Relaxed crystal structures

Hf3Bi2 (I4/mmm), relaxed in optB86b-vdW:
{"group": "I4/mmm", "cell": {"a": 3.948, "c": 15.547}, "sites": [["Hf", "2a", 0, 0, 0], ["Hf", "4e", 0, 0, 0.4031], ["Bi", "4e", 0, 0, 0.1874]]}

LaHgBi (P4/nmm), relaxed in optB86b-vdW:
{"group": "P4/nmm", "origin": 1, "cell": {"a": 4.641, "c": 8.611}, "sites": [["Hg", "2a", 0, 0, 0], ["La", "2c", 0, 0.5, 0.3009], ["Bi", "2c", 0, 0.5, 0.6805]]}

Ac3Bi2 (R-3m), relaxed in optB86b-vdW:
{"group": "R-3m", "cell": {"a": 4.687, "c": 34.117}, "sites": [["Ac", "3a", 0, 0, 0], ["Ac", "6c", 0, 0, 0.2151], ["Bi", "6c", 0, 0, 0.3933]]}
